Relaxed surfaces of BaSi2O5 (C2/c)

Miller indices refer to the conventional cell with roughly a = 23.2 Å, b = 4.7 Å, c = 13.6 Å, beta = 97.6°. A slab's termination, or an adsorbate's site, needn't be the most stable one. Unless it was free, the lattice is the bulk crystal's, which may come from another functional.

A (001) slab (24 Ba, 120 O and 48 Si atoms), relaxed in r2SCAN with the first 106 atoms held:
192
Lattice="9.3144 0 0 -2.3286 11.6156 0 0 0 42.8745" pbc="T T F"
Ba 2.106 3.024 13.805
Ba 6.764 3.024 13.805
O 0.156 9.173 13.995
O 4.813 9.173 13.995
Ba 2.329 10.721 14.669
Ba 6.986 10.721 14.669
O 2.173 0.654 15.342
O 6.83 0.654 15.342
Ba 0.222 6.802 15.532
Ba 4.879 6.802 15.532
O 2.362 5.217 15.94
O 7.019 5.217 15.94
O 2.299 8.498 16.307
O 6.956 8.498 16.307
O 3.157 2.782 16.502
O 7.815 2.782 16.502
Si 2.74 1.212 16.704
Si 7.397 1.212 16.704
O 4.091 0.393 17.114
O 8.748 0.393 17.114
Si 2.907 4.291 17.098
Si 7.564 4.291 17.098
O -0.301 4.826 17.638
O 4.356 4.826 17.638
Si 2.826 8.768 17.768
Si 7.484 8.768 17.768
O 1.766 1.165 18.02
O 6.423 1.165 18.02
O -0.563 7.768 18.086
O 4.094 7.768 18.086
O -1.258 10.274 18.053
O 3.4 10.274 18.053
Si 0.498 0.164 18.338
Si 5.155 0.164 18.338
O 2.028 4.107 18.468
O 6.685 4.107 18.468
Si 0.579 4.641 19.008
Si 5.236 4.641 19.008
O 1.762 8.539 18.992
O 6.419 8.539 18.992
Si 0.412 7.72 19.402
Si 5.069 7.72 19.402
O 0.829 6.15 19.603
O 5.486 6.15 19.603
O -0.03 0.435 19.798
O 4.627 0.435 19.798
O 0.033 3.715 20.166
O 4.691 3.715 20.166
Ba 2.551 2.13 20.574
Ba 7.208 2.13 20.574
O -0.156 8.278 20.763
O 4.501 8.278 20.763
Ba 2.329 9.827 21.437
Ba 6.986 9.827 21.437
O 0.156 11.375 22.111
O 4.813 11.375 22.111
Ba -0.222 5.908 22.3
Ba 4.435 5.908 22.3
O 2.295 4.322 22.708
O 6.952 4.322 22.708
O 2.359 7.603 23.076
O 7.016 7.603 23.076
O 1.5 1.888 23.271
O 6.157 1.888 23.271
Si 1.917 0.317 23.473
Si 6.574 0.317 23.473
Si 1.75 3.397 23.867
Si 6.407 3.397 23.867
O -1.762 11.114 23.883
O 2.895 11.114 23.883
O 0.301 3.931 24.407
O 4.958 3.931 24.407
Si 1.831 7.874 24.537
Si 6.488 7.874 24.537
O 2.891 0.27 24.789
O 7.549 0.27 24.789
O 1.258 9.379 24.822
O 5.915 9.379 24.822
O 0.563 6.873 24.854
O 5.22 6.873 24.854
Si 1.831 10.885 25.107
Si 6.488 10.885 25.107
O 2.63 3.212 25.236
O 7.287 3.212 25.236
Si -0.579 3.747 25.777
Si 4.079 3.747 25.777
O 2.895 7.645 25.76
O 7.552 7.645 25.76
Si -0.412 6.826 26.17
Si 4.245 6.826 26.17
O -0.829 5.255 26.372
O 3.828 5.255 26.372
O 2.359 11.156 26.567
O 7.016 11.156 26.567
O -0.033 2.821 26.935
O 4.624 2.821 26.935
Ba 2.106 1.235 27.343
Ba 6.764 1.235 27.343
O 0.156 7.384 27.532
O 4.813 7.384 27.532
Ba 2.329 8.932 28.206
Ba 6.986 8.932 28.206
O -0.156 10.48 28.88
O 4.501 10.48 28.88
Ba 0.222 5.013 29.069
Ba 4.879 5.013 29.069
Ba 0.105 0.215 8.108
O 2.211 1.431 8.487
O 7.501 1.527 8.631
Ba -0.227 7.609 9.105
Ba 4.286 7.563 9.085
O 2.148 6.216 9.296
O 6.857 6.349 9.37
O 2.366 9.207 9.52
O 7.04 9.549 9.511
O 6.332 3.726 9.64
O 1.486 3.668 9.759
Si 1.958 2.114 9.879
Si 6.732 2.152 9.854
O 5.401 1.325 10.268
Si 6.399 5.175 10.34
Si 1.687 5.14 10.368
O 0.678 1.277 10.512
O 4.868 5.562 10.841
O 0.206 5.649 10.891
Si 1.882 9.689 10.942
Si 6.505 9.76 10.998
O 3.055 2.114 11.093
O 1.356 11.2 11.161
O 7.633 2.166 11.26
O 0.586 8.713 11.33
O 5.263 8.713 11.3
O 5.917 11.233 11.343
Si 4.3 1.09 11.43
Si 8.836 1.131 11.643
O 2.543 5.029 11.764
O 7.194 5.04 11.776
O -1.732 9.479 12.191
O 2.929 9.45 12.186
Si -0.65 5.534 12.285
Si 4.033 5.499 12.253
Si -0.404 8.643 12.631
Si 4.269 8.636 12.619
O -0.847 7.08 12.8
O 3.876 7.056 12.756
O 4.748 1.31 12.939
O -0.017 1.368 13.136
O 4.558 4.614 13.446
O -0.085 4.645 13.458
O 2.413 3.393 29.417
O 7.085 3.423 29.428
O 2.345 6.669 29.739
O 6.895 6.728 29.936
O 3.175 0.958 30.075
O 7.767 0.982 30.119
Si 0.404 11.011 30.244
Si 5.045 11.018 30.256
Si 2.978 2.504 30.59
Si 7.61 2.539 30.622
O 1.732 10.174 30.684
O 6.385 10.203 30.688
O -0.215 3.008 31.111
O 4.449 2.998 31.098
Si 2.807 6.907 31.231
Si 7.343 6.948 31.444
O 3.398 8.42 31.531
O -0.586 10.94 31.545
O 4.01 5.872 31.615
O 4.051 10.94 31.574
O -1.356 8.454 31.714
O -0.727 5.923 31.781
Si 2.809 9.893 31.877
Si -1.882 9.964 31.933
O 2.122 2.389 31.984
O 6.775 2.475 32.033
O 1.651 6.761 32.363
Si 0.641 2.898 32.507
Si 5.244 2.863 32.534
O 6.242 6.713 32.606
Si 0.37 5.924 32.995
Si 4.911 5.885 33.02
O 0.843 4.369 33.115
O 5.311 4.311 33.235
O 2.275 10.105 33.363
O 6.948 10.446 33.354
O 4.786 1.689 33.505
O 0.18 1.822 33.579
Ba 2.555 0.428 33.77
Ba 7.357 0.475 33.79
O 4.141 6.511 34.243
O 0.118 6.606 34.387
Ba 2.223 7.822 34.767
